Relaxed structures from a DFT study of the reaction O-Si(SiCl3)Cl2* + NH3 → O-Si(SiCl3)Cl(NH2)* + HCl (co-reactant's ligand exchange; following O-H* + Si2Cl6 → O-Si(SiCl3)Cl2* + HCl; the grafted Si is bonded to one O of the surface; SiCl3 = trichlorosilyl) on α-cristobalite SiO2(101) with 4.9 single silanols per nm²

They can include metastable forms and reference structures, such as a clean host or a free molecule. Learned potentials proposed many of the starting structures, and made any amorphous part.

A slab (Cl4H17NO64Si34), relaxed in r2SCAN+rVV10 with the first 40 atoms held:
120
Lattice="12.8567 0 0 -2.0524 12.6918 0 0 0 25" pbc="T T F"
H 7.08 2.814 6
H 3.353 5.987 6
H -0.375 9.16 6
H 8.755 12.333 6
H 1.73 0.184 6.474
H 10.859 3.357 6.474
H 7.132 6.53 6.474
H 3.405 9.703 6.474
O 5.86 1.102 7.332
O 2.133 4.275 7.332
O 11.262 7.448 7.332
O 7.535 10.621 7.332
Si 6.589 2.542 7.355
Si 2.862 5.715 7.355
Si -0.866 8.888 7.355
Si 8.264 12.061 7.355
Si 2.254 0.295 7.843
O 9.267 0.518 7.774
Si 11.383 3.467 7.843
O 5.539 3.691 7.774
Si 7.656 6.64 7.843
O 1.812 6.864 7.774
Si 3.929 9.813 7.843
O 10.941 10.037 7.774
O 0 2.816 7.898
O 9.129 5.989 7.898
O 5.402 9.162 7.898
O 1.675 12.335 7.898
Si 5.232 0.017 8.345
O 2.383 1.84 8.29
Si 1.505 3.19 8.345
O 11.512 5.013 8.29
Si 10.634 6.363 8.345
O 7.785 8.186 8.29
Si 6.907 9.536 8.345
O 4.058 11.358 8.29
O 7.806 2.577 8.414
O 4.078 5.75 8.414
O 0.351 8.923 8.414
O 9.481 12.096 8.414
Si 9.108 1.723 8.845
O 10.409 2.678 8.863
Si 5.377 4.89 8.856
O 6.679 5.846 8.864
Si 1.649 8.067 8.86
O 2.956 9.017 8.863
Si 10.776 11.238 8.851
O -0.773 12.188 8.865
O 5.284 0.636 9.831
O 1.538 3.815 9.833
O 10.661 7.01 9.82
O 6.913 10.151 9.837
O 8.929 1.156 10.344
O 10.532 10.675 10.344
O 5.183 4.303 10.35
O 1.44 7.542 10.376
O 0.096 2.131 11.239
O 9.186 5.344 11.205
O 1.786 11.617 11.216
Si 4.598 0.353 11.256
Si 0.884 3.547 11.279
Si 9.986 6.752 11.256
O 5.501 8.493 11.321
Si 6.277 9.912 11.298
O 3.56 1.551 11.562
O -0.134 4.749 11.629
O 8.975 7.958 11.606
O 5.264 11.13 11.628
Si 9.416 1.387 11.869
Si 5.656 4.493 11.889
Si 1.915 7.706 11.92
Si 11.052 10.848 11.866
O -0.332 10.215 11.999
O 10.87 0.744 12.125
O 7.142 3.905 12.116
O 3.386 7.081 12.107
O 9.544 2.949 12.249
O 5.743 6.05 12.288
O -1.666 12.406 12.28
O 5.735 0.375 12.411
Si 12.419 1.099 12.376
O 2.042 3.527 12.412
Si 8.682 4.311 12.355
O 11.148 6.741 12.38
Si 4.925 7.439 12.421
O 2.018 9.255 12.392
O 7.453 9.956 12.404
Si 1.18 10.635 12.366
Si 3.367 2.652 12.737
Si 5.059 12.283 12.735
O 8.337 0.632 12.802
O 4.629 3.658 12.829
Si -0.391 5.884 12.757
O 0.873 6.886 12.85
Si 8.758 9.071 12.767
O 10.035 10.061 12.846
O -0.234 1.788 13.842
O 8.901 5.021 13.807
O 1.197 11.459 13.766
O 5.044 8.052 13.913
H 3.105 0.871 14.013
O 3.113 1.836 14.132
H 0.655 1.733 14.214
H 9.795 4.959 14.171
O -0.756 5.171 14.176
O 8.435 8.345 14.182
O 4.921 11.592 14.191
H -0.404 4.288 14.331
H 8.696 7.423 14.281
H 5.917 8.261 14.261
H 1.894 11.403 14.451
Cl 6.85 2.646 15.378
Si 4.607 11.897 15.745
H 4.627 0.384 15.781
Cl 9.794 1.16 15.842
N 2.907 12.128 15.938
Si 7.823 1.133 16.36
H 2.502 11.777 16.797
Cl 5.136 10.286 16.87
Cl 7.663 1.448 18.372

A slab (Cl4H17NO64Si34), relaxed in r2SCAN+rVV10 with the first 40 atoms held:
120
Lattice="12.8567 0 0 -2.0524 12.6918 0 0 0 25" pbc="T T F"
H 7.08 2.814 6
H 3.353 5.987 6
H -0.375 9.16 6
H 8.755 12.333 6
H 1.73 0.184 6.474
H 10.859 3.357 6.474
H 7.132 6.53 6.474
H 3.405 9.703 6.474
O 5.86 1.102 7.332
O 2.133 4.275 7.332
O 11.262 7.448 7.332
O 7.535 10.621 7.332
Si 6.589 2.542 7.355
Si 2.862 5.715 7.355
Si -0.866 8.888 7.355
Si 8.264 12.061 7.355
Si 2.254 0.294 7.843
O 9.266 0.518 7.774
Si 11.383 3.467 7.843
O 5.539 3.691 7.774
Si 7.656 6.64 7.843
O 1.812 6.864 7.774
Si 3.929 9.813 7.843
O 10.942 10.037 7.774
O 0 2.816 7.898
O 9.129 5.989 7.898
O 5.402 9.162 7.898
O 1.675 12.335 7.898
Si 5.232 0.017 8.345
O 2.383 1.84 8.29
Si 1.505 3.19 8.345
O 11.512 5.013 8.29
Si 10.634 6.363 8.345
O 7.785 8.186 8.29
Si 6.907 9.536 8.345
O 4.058 11.358 8.29
O 7.806 2.577 8.414
O 4.078 5.75 8.414
O 0.351 8.923 8.414
O 9.48 12.096 8.414
Si 9.109 1.722 8.848
O 10.409 2.678 8.863
Si 5.378 4.892 8.853
O 6.679 5.849 8.863
Si 1.649 8.065 8.852
O 2.953 9.019 8.865
Si 10.776 11.237 8.851
O -0.774 12.189 8.865
O 5.247 0.634 9.838
O 1.533 3.834 9.823
O 10.684 7.014 9.815
O 6.909 10.158 9.837
O 1.45 7.486 10.348
O 10.535 10.664 10.34
O 8.942 1.156 10.351
O 5.194 4.32 10.354
O 0.132 2.139 11.247
O 9.191 5.362 11.198
Si 9.995 6.767 11.245
Si 4.593 0.402 11.294
Si 0.881 3.574 11.27
O 5.459 8.545 11.325
Si 6.276 9.944 11.303
O 1.747 11.686 11.295
O 3.594 1.625 11.631
O -0.16 4.763 11.609
O 8.983 7.98 11.561
O 5.293 11.179 11.65
Si 9.446 1.4 11.871
Si 5.682 4.532 11.884
Si 1.926 7.679 11.883
Si 11.065 10.836 11.86
O -0.324 10.189 11.989
O 10.903 0.766 12.129
O 7.158 3.923 12.119
O 3.395 7.053 12.112
O 9.568 2.969 12.23
Si 8.701 4.324 12.346
O 5.794 6.1 12.258
O 2.054 9.238 12.284
O -1.648 12.395 12.259
O 5.768 0.432 12.412
Si 12.46 1.098 12.381
O 2.045 3.619 12.391
O 11.142 6.758 12.385
Si 4.927 7.454 12.402
O 7.452 9.945 12.412
Si 1.189 10.605 12.375
Si -0.395 5.895 12.746
Si 8.767 9.064 12.747
O 8.376 0.662 12.829
Si 3.363 2.759 12.767
O 4.643 3.747 12.843
O 0.877 6.89 12.832
O 10.04 10.057 12.842
Si 5.08 12.335 12.757
O -0.165 1.769 13.846
O 8.921 5.026 13.804
O 5.05 8.064 13.911
O 1.303 11.248 13.851
O 8.452 8.283 14.137
H 0.734 1.707 14.197
O 2.997 2.083 14.198
H 9.816 4.958 14.165
O -0.749 5.189 14.17
H 8.732 7.362 14.201
O 4.932 11.65 14.214
H 5.946 8.19 14.252
H -0.338 4.339 14.359
H 3.542 1.359 14.526
H 1.885 10.782 14.49
H 3.652 9.285 15.071
N 3.249 10.079 15.569
Si 4.28 11.446 15.667
Cl 5.179 0.363 16.238
H 2.789 9.764 16.413
Cl 7.246 9.793 16.664
Si 6.015 11.327 17.21
Cl 9.142 0.365 17.256
Cl 5.26 10.951 19.072

A slab (Cl4H17NO64Si34), relaxed in r2SCAN+rVV10 with the first 40 atoms held:
120
Lattice="12.8567 0 0 -2.0524 12.6918 0 0 0 25" pbc="T T F"
H 7.08 2.814 6
H 3.353 5.987 6
H -0.375 9.16 6
H 8.755 12.333 6
H 1.73 0.184 6.474
H 10.859 3.357 6.474
H 7.132 6.53 6.474
H 3.405 9.703 6.474
O 5.86 1.102 7.332
O 2.133 4.275 7.332
O 11.262 7.448 7.332
O 7.535 10.621 7.332
Si 6.589 2.542 7.355
Si 2.862 5.715 7.355
Si -0.866 8.888 7.355
Si 8.264 12.061 7.355
Si 2.254 0.294 7.843
O 9.266 0.518 7.774
Si 11.383 3.467 7.843
O 5.539 3.691 7.774
Si 7.656 6.64 7.843
O 1.812 6.864 7.774
Si 3.929 9.813 7.843
O 10.942 10.037 7.774
O 0 2.816 7.898
O 9.129 5.989 7.898
O 5.402 9.162 7.898
O 1.675 12.335 7.898
Si 5.232 0.017 8.345
O 2.383 1.84 8.29
Si 1.505 3.19 8.345
O 11.512 5.013 8.29
Si 10.634 6.363 8.345
O 7.785 8.186 8.29
Si 6.907 9.536 8.345
O 4.058 11.358 8.29
O 7.806 2.577 8.414
O 4.078 5.75 8.414
O 0.351 8.923 8.414
O 9.48 12.096 8.414
Si 9.109 1.722 8.849
O 10.408 2.679 8.863
Si 5.378 4.892 8.854
O 6.679 5.849 8.863
Si 1.649 8.065 8.853
O 2.954 9.018 8.865
Si 10.777 11.237 8.853
O -0.774 12.19 8.864
O 5.237 0.633 9.84
O 1.532 3.847 9.814
O 10.663 7.014 9.819
O 6.927 10.158 9.831
O 1.446 7.491 10.35
O 10.551 10.667 10.345
O 8.944 1.155 10.351
O 5.197 4.315 10.354
O 0.124 2.152 11.231
O 9.177 5.373 11.222
Si 4.589 0.402 11.301
Si 0.871 3.589 11.256
Si 9.983 6.778 11.256
O 5.454 8.554 11.312
Si 6.269 9.953 11.286
O 1.735 11.69 11.304
O -0.172 4.775 11.593
O 8.976 7.992 11.591
O 5.284 11.198 11.583
O 3.595 1.628 11.65
Si 9.439 1.399 11.874
Si 5.676 4.536 11.886
Si 1.92 7.684 11.886
Si 11.064 10.854 11.871
O -0.329 10.206 12.037
O 10.902 0.779 12.138
O 7.147 3.926 12.142
O 3.392 7.061 12.112
O 9.552 2.968 12.233
O 5.791 6.107 12.243
O 2.046 9.241 12.294
O -1.648 12.417 12.257
O 5.767 0.421 12.416
Si 12.459 1.119 12.375
O 2.038 3.639 12.372
Si 8.691 4.326 12.365
O 11.14 6.77 12.388
Si 4.926 7.462 12.391
O 7.434 9.97 12.405
Si 1.192 10.615 12.399
Si -0.401 5.898 12.74
Si 5.081 12.315 12.732
O 8.373 0.648 12.825
Si 3.349 2.777 12.766
O 4.63 3.762 12.848
O 0.874 6.889 12.834
Si 8.748 9.096 12.758
O 10.023 10.088 12.846
O -0.154 1.808 13.832
O 8.917 5.008 13.829
O 5.055 8.068 13.9
O 1.343 11.261 13.871
O 4.953 11.552 14.145
H 0.757 1.776 14.16
O 2.935 2.133 14.2
H 9.821 4.964 14.17
O -0.754 5.173 14.156
H 5.949 8.208 14.239
O 8.409 8.354 14.164
H -0.378 4.299 14.313
H 8.73 7.453 14.283
H 1.943 10.799 14.501
H 3.467 1.437 14.599
H 3.521 9.165 15.036
N 3.259 10.009 15.546
Cl 6.304 2.004 15.576
Si 4.541 11.149 15.641
H 2.808 9.749 16.415
Cl 6.216 10.426 16.573
Si 5.857 0.39 16.748
Cl 3.814 0.311 16.95
Cl 6.676 0.644 18.592
